Relaxed crystal structures

Mg2HgZnS4 (Pmn21), relaxed in r2SCAN:
{"group": "Pmn2_1", "cell": {"a": 8.042, "b": 6.894, "c": 6.527}, "sites": [["Mg", "4b", 0.2507, 0.3304, 0], ["Hg", "2a", 0, 0.8355, 0.0022], ["Zn", "2a", 0, 0.1715, 0.501], ["S", "2a", 0, 0.8475, 0.3959], ["S", "2a", 0, 0.1829, 0.8593], ["S", "4b", 0.2342, 0.3345, 0.3752]]}
